Relaxed structures: amorphous La46Hf21Y18Si15 oxide

A learned potential made each cell by melting and quenching, and DFT then relaxed it at 0 K.

A cell of the glass, with its volume free (Hf8La17O64Si6Y7), relaxed in r2SCAN+rVV10:
102
Lattice="11.4951 0 0 0 11.4951 0 0 0 11.4951" pbc="T T T"
O 8.448 1.496 0.092
O 0.009 10.544 0.527
O 9.267 8.935 0.558
O 1.239 2.675 0.66
O 0.762 5.698 0.774
La 4.404 3.738 0.88
O 4.041 6.236 0.878
O 6.872 6.862 1.056
O 5.259 8.942 1.155
Hf 7.419 8.895 1.167
O 2.184 9.461 1.307
Si 7.624 1.074 1.394
O 6.078 1.589 1.442
O 7.54 10.936 1.495
La 3.997 11.037 1.463
La 7.952 4.806 1.803
O 10.045 3.613 2.106
Si 1.703 2.211 2.154
O 9.919 6.36 2.249
O 1.792 0.612 2.25
O 3.207 2.74 2.576
Hf 11.47 5.084 2.558
Y 0.528 10.402 2.743
O 8.2 1.535 2.854
O 5.774 4.162 3.016
La 5.29 7.161 2.954
O 7.543 8.735 3.16
O 0.806 3.033 3.296
O 1.593 5.793 3.559
O 4.483 0.23 3.747
Y 8.421 10.766 3.716
Y 6.055 1.864 3.819
O 3.903 8.727 3.761
O 10.522 0.121 3.859
O 7.394 5.975 3.953
O 11.381 8.587 3.966
La 10.03 2.438 4.227
La 9.242 7.453 4.305
La 2.853 4.048 4.535
O 10.531 5.087 4.499
O 1.904 10.369 4.62
La 1.792 7.73 4.829
O 4.331 5.987 4.928
Hf 3.818 10.322 4.95
O 6.996 0.172 4.985
O 7.808 3.29 5.122
Hf 6.397 4.779 5.189
O 5.066 3.129 5.382
O 9.079 9.603 5.458
Si 10.674 5.194 6.116
La 11.374 10.682 6.142
O 6.21 6.739 6.314
Si 4.585 6.803 6.372
O 3.945 8.292 6.372
O 0.645 5.818 6.526
O 9.448 1.261 6.621
O 2.507 3.196 6.551
O 10.438 3.676 6.644
O 9.559 6.309 6.628
O 3.924 11.106 6.808
Y 4.189 1.779 6.905
O 1.257 8.898 7.009
La 7.89 10.849 7.009
Hf 8.027 2.82 7.213
O 0.836 0.827 7.407
O 6.897 4.534 7.376
O 3.887 5.842 7.489
O 6.537 1.618 7.675
Hf 10.907 2.029 8.053
Y 1.916 4.685 8.116
La 11.124 7.712 8.123
O 6.643 8.981 8.054
O 10.135 10.071 8.142
Y 7.57 6.828 8.172
La 3.162 9.466 8.422
O 4.076 2.446 8.894
O 9.081 2.819 8.873
Y 5.131 4.536 8.981
O 0.603 3.287 9.104
O 9.244 7.464 9.336
O 0.907 6.197 9.394
Si 6.45 9.79 9.451
O 7.53 11.021 9.492
O 6.03 6.378 9.635
O 5.014 10.503 9.668
O 10.968 1.078 9.869
La 5.972 1.39 10.14
La 2.027 1.525 10.131
O 3.148 4.851 10.139
O 3.516 7.826 10.19
O 2.084 10.597 10.323
La 9.758 10.681 10.365
O 6.801 8.765 10.637
O 5.974 3.616 10.764
O 0.803 8.305 10.785
Hf 2.156 6.436 10.938
La 10.313 3.071 11.134
Hf 5.219 7.396 11.168
O 9.088 4.937 11.306
La 10.212 6.925 11.407
O 3.904 1.338 11.457
Si 1.297 9.714 11.454

A cell of the glass, with its volume free (Hf8La17O62Si5Y7), relaxed in r2SCAN+rVV10:
99
Lattice="11.3508 0 0 0 11.3508 0 0 0 11.3508" pbc="T T T"
O 10.003 5.51 0.134
O 8.497 9.647 0.067
Y 3.289 6.18 0.197
Si 11.237 6.646 0.209
O 4.448 2.444 0.361
La 0.859 9.595 0.443
O 1.051 5.676 0.817
O 5.169 7.514 0.776
Y 6.423 3.603 0.881
O 1.934 3.243 1.162
Hf 11.327 3.75 1.203
O 10.827 7.764 1.291
O 2.43 7.894 1.346
Y 4.087 9.388 1.356
O 4.564 4.863 1.488
O 7.735 7.54 1.697
O 10.577 10.865 1.699
O 4.915 0.24 1.903
O 2.074 11.085 1.944
O 11.093 2.307 2.54
O 6.561 2.225 2.576
La 8.95 9.354 2.564
La 3.609 3.054 2.726
O 7.276 4.812 2.682
O 10.852 4.93 2.826
Hf 0.435 0.48 2.945
Si 6.18 0.672 2.887
La 5.693 6.588 2.901
O 7.404 11.005 2.894
Y 9.026 6.077 3.16
La 1.264 6.738 3.157
O 4.332 9.25 3.513
Y 3.468 11.19 3.723
O 10.505 7.638 3.906
O 3.626 6.684 4.042
O 2.014 1.533 4.127
O 1.999 4.481 4.129
O 5.39 0.859 4.339
O 1.145 10.186 4.318
O 7.572 7.549 4.396
O 4.881 4.253 4.497
La 11.304 3.461 4.739
O 10.875 0.907 4.806
La 7.03 3.386 4.904
O 9.168 4.815 5.02
Hf 3.415 5.182 5.402
La 3.713 8.522 5.683
Y 11.229 8.603 5.68
Hf 1.315 0.357 5.786
O 1.663 7.184 5.776
Si 7.663 8.383 5.81
O 8.942 9.441 5.754
O 3.273 11.093 6.01
O 6.219 9.095 6.152
O 7.699 1.604 6.296
La 5.745 0.121 6.64
O 4.255 6.491 6.756
La 9.54 0.369 6.851
O 11.125 4.526 6.862
Hf 9.398 5.619 6.898
O 8.016 7.298 7.013
O 0.34 10.334 6.993
O 5.378 2.468 7.063
O 3.128 3.979 7.087
O 7.509 4.655 7.07
O 0.823 1.621 7.244
O 10.657 7.259 7.354
Si 4.243 3.186 7.984
O 2.899 8.927 8.019
La 5.995 6.236 8.201
La 1.815 6.667 8.196
O 9.501 1.904 8.646
La 7.426 2.914 8.598
O 8.545 10.689 8.656
O 4.866 10.907 8.74
La 0.011 3.218 8.843
La 1.909 11.222 8.798
O 9.455 4.969 8.927
O 3.63 2.011 8.97
O 5.099 4.157 9.001
La 9.633 8.774 8.956
O 6.189 8.189 9.349
Hf 4.349 9.051 9.458
O 3.697 7.051 9.645
O 2.093 4.588 9.89
O 11.212 10.42 9.905
O 1.358 1.626 10.232
O 8.374 7.06 10.162
O 0.304 7.335 10.159
Si 8.819 5.515 10.32
O 7.515 4.639 10.629
La 9.327 0.549 10.72
Y 5.251 0.602 10.745
O 7.08 1.713 10.717
Hf 2.765 2.901 10.666
O 3.038 10.043 10.71
O 10.323 2.841 11.146
O 5.656 9.871 11.208
Hf 7.018 8.316 11.274

A cell of the glass, with its volume free (Hf8La17O62Si5Y7), relaxed in r2SCAN+rVV10:
99
Lattice="11.3051 0 0 0 11.3051 0 0 0 11.3051" pbc="T T T"
O 9.938 5.888 0.139
O 6.672 6.443 0.065
La 6.649 4.03 0.181
O 9.264 3.339 0.309
O 5.015 8.63 0.57
O 10.353 0.649 0.947
O 1.623 10.228 0.909
O 7.509 0.016 1.024
O 1.454 3.181 1.001
O 4.81 0.168 1.694
La 3.548 2.167 1.69
O 2.693 5.631 1.665
La 10.817 7.416 1.819
Y 8.977 2.021 2.015
O 6.609 2.363 1.977
Y 6.411 7.348 2.053
La 3.518 9.575 2.273
O 6.759 5.155 2.607
Y 0.155 0.02 2.748
Hf 6.544 0.208 2.782
O 8.48 7.473 2.819
O 1.856 7.795 2.881
Si 2.885 6.498 3.015
O 2.135 0.979 3.143
O 10.737 2.062 3.238
O 10.68 5.482 3.181
O 4.373 7.236 3.155
O 10.772 9.26 3.178
La 0.876 3.752 3.322
O 6.265 9.579 3.31
O 8.571 0.343 3.525
O 4.297 3.446 3.467
Hf 6.288 3.515 3.707
O 8.405 3.237 4.029
La 8.788 5.632 4.34
O 2.457 5.693 4.346
La 8.658 9.331 4.384
O 3.025 10.022 4.526
O 6.469 1.448 4.595
La 1.133 8.689 5.037
O 0.368 10.954 5.066
Hf 2.241 0.71 5.194
Hf 8.59 1.554 5.271
La 5.01 8.199 5.429
O 1.543 2.701 5.457
O 6.335 4.478 5.483
O 3.929 1.549 5.739
O 10.065 7.817 5.668
La 3.624 4.031 5.755
O 7.204 8.133 5.883
O 8.473 11.005 6.195
O 10.211 1.969 6.306
O 10.275 5.354 6.379
O 5.303 10.231 6.677
Y 5.691 1.094 6.756
O 4.514 6.173 6.793
Si 10.539 6.874 6.917
O 3.101 8.448 6.948
O 0.782 7.44 7.147
O 2.003 11.167 7.15
O 7.632 2.24 7.234
O 2.081 4.983 7.317
La 10.747 11.286 7.332
La 0.229 3.623 7.36
La 6.42 4.982 7.727
Y 7.388 9.356 7.792
O 4.76 3.226 7.857
Hf 2.838 6.659 7.919
Hf 3.602 10.157 7.913
O 9.953 7.015 8.413
O 9.642 9.632 8.46
O 6.857 7.141 8.636
O 4.484 0.564 8.718
O 7.289 0.104 8.815
Si 7.91 1.642 8.771
O 9.501 1.469 9.141
O 1.882 2.848 9.084
O 5.107 9.24 9.051
Hf 3.734 2.316 9.307
Y 0.27 8.475 9.299
O 4.174 6.195 9.529
O 8.32 4.859 9.696
O 1.634 6.853 9.655
O 2.531 9.64 9.677
O 6.939 2.414 9.825
O 10.998 4.153 9.766
O 0.413 10.967 9.91
Y 8.584 7.158 10.129
Hf 5.478 7.605 10.13
O 7.371 9.048 10.379
Si 9.659 4.548 10.588
La 0.207 2.026 10.744
La 9.211 10.574 10.714
Si 1.866 10.738 10.685
La 5.738 10.848 10.742
O 2.725 0.837 10.782
La 2.228 5.008 10.817
O 4.282 3.352 10.938
O 10.27 8.505 11.032

A cell of the glass, with its volume free (Hf7La17O62Si6Y7), relaxed in r2SCAN+rVV10:
99
Lattice="11.4349 0 0 0 11.4349 0 0 0 11.4349" pbc="T T T"
Si 3.325 1.382 0.002
O 11.275 0.625 0.164
O 3.641 7.028 0.161
La 6.036 6.25 0.345
La 6.425 1.786 0.437
Y 3.102 4.736 0.418
O 9.673 5.151 0.368
O 4.137 2.716 0.478
La 4.386 9.656 0.523
Si 9.756 0.335 0.666
O 8.951 1.761 0.754
O 6.856 4.113 1.128
O 0.937 7.695 1.094
O 2.942 0.501 1.291
O 6.252 11.126 1.507
La 8.191 9.29 1.731
O 11.026 3.396 1.944
Y 8.816 3.613 2.007
O 4.497 5.453 2.031
Y 11.233 6.02 2.019
O 5.922 8.17 1.956
O 9.875 10.88 2.009
O 1.761 4.985 2.107
O 3.039 9.335 2.241
La 1.231 10.769 2.28
La 2.864 7.126 2.836
O 9.511 7.522 2.757
O 7.391 2.461 3.224
La 5.68 4.254 3.444
O 9.588 5.053 3.554
La 5.47 0.039 3.737
O 1.065 1.063 3.802
O 4.473 2.245 3.823
O 7.29 6.35 3.763
La 0.85 3.307 3.928
Si 8.912 6.507 3.893
O 0.779 6.782 3.86
Hf 6.015 8.044 3.962
O 7.397 9.454 3.956
O 4.57 9.377 4.487
O 4.731 6.389 4.756
O 1.649 9.683 4.914
La 7.967 2.39 5.414
O 9.34 7.034 5.375
Y 0.062 8.107 5.363
O 10.358 10.026 5.39
O 10.57 2.559 5.549
O 6.81 0.387 5.587
Hf 4.143 2.343 5.782
La 0.434 0.267 5.882
O 2.381 3.159 5.889
O 5.842 3.522 5.913
O 3.994 0.33 5.962
O 6.135 8.029 6.142
Hf 3.262 9.781 6.14
La 8.309 10.039 6.108
Si 4.769 7.02 6.263
O 3.347 7.753 6.515
O 8.948 1.079 7.173
O 8.509 4.018 7.217
O 11.276 7.197 7.325
Y 9.297 6.109 7.409
O 1.953 10.591 7.497
Hf 10.258 2.791 7.556
O 5.279 6.352 7.676
O 4.678 9.604 7.806
O 0.538 1.722 7.926
O 4.363 2.498 7.9
O 8.26 7.985 7.954
O 11.123 4.503 8.07
O 2.394 5.623 8.081
La 5.173 0.341 8.341
Hf 6.318 8.516 8.253
La 2.226 3.34 8.358
La 6.209 4.089 8.423
O 7.241 10.352 8.592
O 10.113 10.636 8.571
Hf 0.66 6.139 8.835
Hf 8.612 0.588 9.088
O 6.89 1.702 9.437
Y 3.724 6.882 9.367
O 9.77 2.162 9.49
La 0.855 11.15 9.471
O 10.113 6.635 9.634
Y 9.379 8.933 9.668
O 7.777 5.426 9.814
O 1.603 7.61 9.841
O 5.629 8.061 10.022
O 4.67 4.984 10.057
O 2.089 1.821 10.449
O 1.288 4.73 10.406
O 4.422 0.457 10.591
Si 8.97 6.104 10.686
O 11.177 9.193 10.739
O 8.821 10.906 10.996
Si 1.151 8.491 11.144
O 2.145 9.784 11.103
La 11.26 3.031 11.154
O 8.377 7.511 11.343

A cell of the glass, with its volume free (Hf8La17O64Si6Y7), relaxed in r2SCAN+rVV10:
102
Lattice="11.537 0 0 0 11.537 0 0 0 11.537" pbc="T T T"
O 5.946 5.049 0.104
O 1.777 3.616 0.184
Y 6.061 9.661 0.298
O 5.233 7.608 0.389
O 7.855 1.714 0.512
La 3.94 3.327 0.599
O 9.23 5.579 0.599
O 1.538 8.44 0.604
O 4.002 10.231 0.629
Y 10.058 1.395 0.688
Si 5.285 6.194 1.112
Si 6.387 1.42 1.168
O 10.372 8.565 1.219
Y 8.508 7.613 1.26
La 11.484 4.351 1.481
O 3.825 5.579 1.451
O 0.421 1.178 1.9
O 6.299 11.519 1.876
O 6.067 2.731 2.055
La 7.809 4.415 2.11
Hf 0.426 8.033 2.167
O 9.655 2.996 2.31
O 0.975 6.187 2.305
O 7.132 9.106 2.27
O 6.3 6.264 2.357
O 3.535 2.06 2.576
O 9.43 0.115 2.993
La 3.445 10.003 2.966
Hf 1.673 1.935 3.216
O 8.638 6.574 3.251
Hf 7.68 10.832 3.325
O 1.166 9.399 3.397
Y 2.876 5.846 3.491
O 3.926 7.851 3.541
O 1.535 3.882 3.619
Y 11.4 11.145 3.924
O 2.099 0.251 4.214
O 10.83 7.648 4.205
La 5.166 2.79 4.32
La 6.3 7.73 4.327
O 7.001 0.88 4.424
La 9.114 2.269 4.529
O 10.341 4.958 4.506
Si 9.714 6.462 4.465
O 7.39 3.906 4.585
O 4.354 4.874 4.733
O 0.071 1.795 4.812
O 7.896 9.663 4.881
O 5.082 9.874 5.157
O 1.817 6.214 5.492
Y 0.956 8.254 5.588
O 2.548 9.661 5.85
La 0.532 4.128 5.851
O 8.891 6.766 5.854
O 11.389 10.281 5.889
O 4.221 1.658 6.11
O 6.143 6.705 6.444
Si 4.046 9.588 6.41
O 8.956 0.408 6.497
Y 7.572 5.017 6.537
La 1.912 0.383 6.627
La 6.508 11.404 6.561
La 9.394 9.179 6.755
O 9.225 3.314 6.911
La 3.759 5.84 6.881
O 4.297 8.218 7.204
O 2.614 3.748 7.302
O 4.176 10.832 7.441
O 5.653 4.125 7.546
O 11.46 7.688 7.462
O 7.162 9.345 7.547
Hf 9.851 1.63 7.724
O 0.269 1.835 7.775
Hf 4.263 2.586 7.883
O 11.397 5.019 8.202
Hf 6.101 7.852 8.291
O 5.881 1.345 8.48
Si 0.361 6.562 8.569
O 2.829 1.44 8.815
O 7.399 6.175 8.793
O 1.963 6.491 8.83
O 9.57 9.902 9.013
O 4.753 6.451 9.145
La 1.353 3.334 9.444
O 9.069 1.389 9.472
Hf 5.881 4.856 9.547
O 5.187 9.108 9.712
O 2.048 9.782 9.662
O 7.457 3.595 9.844
O 4.225 3.651 9.763
La 9.443 4.983 9.915
La 3.887 11.155 9.864
Hf 7.17 1.613 9.99
O 11.084 6.916 9.957
Si 8.675 10.217 10.34
O 7.278 11.075 10.316
La 3.232 7.835 10.497
La 11.507 9.244 10.525
O 10.721 3.247 10.916
O 8.107 8.8 10.971
O 5.451 1.421 11.348
O 9.797 10.908 11.337
